Relaxed structures: I41/a SrWO4(001) on Pa-3 RuS2(100)

1 cell of SrWO4(001) on 1 of RuS2(100), with [010] along [010]; the film is strained by +3.9% and +3.9% in the plane and −3.7% along its normal. The learned potential PET-MAD placed the film on the substrate, for up to three pairs of terminations. DFT then relaxed up to 6 Å on each side of the interface, with the rest of the substrate held and the rest of the film rigid, and the same atoms of each slab alone.

The interface (28 O, 16 Ru, 32 S, 7 Sr and 7 W atoms), relaxed in r2SCAN+rVV10:
90
Lattice="5.6178 0 0 0 5.6178 0 0 0 56" pbc="T T F"
S 4.988 0.564 7.294
S 3.441 3.375 7.298
Ru 5.586 2.696 7.995
Ru 2.845 5.503 7.997
S 2.179 2.099 8.501
S 0.631 4.908 8.502
S 4.995 2.156 10.065
S 3.435 4.965 10.069
Ru 2.824 2.804 10.709
Ru 5.607 5.613 10.708
S 2.17 0.631 11.35
S 0.641 3.44 11.348
S 4.989 0.629 12.892
S 3.438 3.438 12.892
Ru 2.809 0 13.521
Ru 0 2.809 13.521
S 2.18 2.18 14.15
S 0.629 4.989 14.15
S 4.989 2.18 15.701
S 3.438 4.989 15.701
Ru 0 0 16.33
Ru 2.809 2.809 16.33
S 2.18 0.629 16.959
S 0.629 3.438 16.959
S 4.989 0.629 18.51
S 3.438 3.438 18.51
Ru 2.809 0 19.139
Ru 0 2.809 19.139
S 2.18 2.18 19.767
S 0.629 4.989 19.767
S 4.989 2.18 21.319
S 3.438 4.989 21.319
Ru 0 0 21.948
Ru 2.809 2.809 21.948
S 2.18 0.629 22.576
S 0.629 3.438 22.576
S 4.982 0.624 24.119
S 3.44 3.438 24.119
Ru 5.615 2.8 24.753
Ru 2.808 5.612 24.757
S 2.182 2.178 25.396
S 0.625 4.979 25.398
S 4.984 2.127 26.916
S 3.443 4.94 26.944
Ru 2.807 2.735 27.504
Ru 0.013 5.559 27.5
S 2.184 0.597 28.135
S 0.631 3.398 28.128
O 5.102 0.537 29.584
O 3.446 3.031 29.624
W 4.325 1.794 30.578
Sr 1.56 4.612 30.658
O 0.006 2.589 31.54
O 3.072 0.972 31.58
O 3.082 3.8 32.492
O 0.015 5.381 32.493
Sr 1.535 1.791 33.451
W 4.353 4.597 33.47
O 3.561 0.26 34.44
O 5.143 3.313 34.439
O 0.716 0.229 35.331
O 2.366 3.347 35.331
Sr 4.351 1.786 36.317
W 1.541 4.596 36.318
O 0.294 3.766 37.305
O 2.792 5.42 37.303
O 0.295 0.957 38.181
O 2.793 2.609 38.181
W 1.542 1.786 39.168
Sr 4.353 4.595 39.168
O 2.368 0.538 40.157
O 0.718 3.037 40.155
O 5.175 0.538 41.031
O 3.525 3.038 41.031
W 4.35 1.787 42.018
Sr 1.542 4.595 42.017
O 3.103 0.957 43.005
O 5.601 2.611 43.003
O 3.076 3.803 43.91
O 0.008 5.382 43.907
Sr 1.543 1.785 44.901
W 4.351 4.594 44.884
O 3.535 0.254 45.844
O 5.166 3.315 45.841
O 0.648 0.29 46.782
O 2.433 3.273 46.792
Sr 4.349 1.784 47.693
W 1.537 4.591 47.679
O 0.358 3.722 48.663
O 2.707 5.466 48.667

The strained slab of I41/a SrWO4(001) alone (28 O, 7 Sr and 7 W atoms), relaxed in r2SCAN+rVV10:
42
Lattice="5.6178 0 0 0 5.6178 0 0 0 32" pbc="T T F"
O 5.212 0.613 6.501
O 3.494 2.945 6.501
W 4.353 1.779 7.503
Sr 1.544 4.588 7.477
O 3.039 0.884 8.401
O 0.049 2.674 8.402
O 3.078 3.766 9.314
O 0.011 5.41 9.313
Sr 1.545 1.779 10.28
W 4.354 4.588 10.277
O 3.564 0.239 11.26
O 5.144 3.32 11.261
O 0.721 0.221 12.162
O 2.371 3.339 12.162
Sr 4.356 1.778 13.148
W 1.546 4.588 13.148
O 0.298 3.758 14.136
O 2.797 5.411 14.134
O 0.299 0.949 15.011
O 2.797 2.601 15.012
W 1.547 1.778 15.999
Sr 4.357 4.587 15.999
O 2.372 0.53 16.988
O 0.722 3.029 16.985
O 5.18 0.53 17.862
O 3.53 3.029 17.862
W 4.354 1.779 18.849
Sr 1.547 4.587 18.848
O 3.107 0.949 19.836
O 5.606 2.602 19.834
O 3.08 3.795 20.741
O 0.013 5.374 20.737
Sr 1.548 1.777 21.731
W 4.356 4.586 21.715
O 3.54 0.246 22.674
O 5.171 3.307 22.672
O 0.652 0.282 23.612
O 2.438 3.265 23.622
Sr 4.354 1.776 24.524
W 1.542 4.583 24.51
O 0.363 3.714 25.493
O 2.711 5.458 25.497
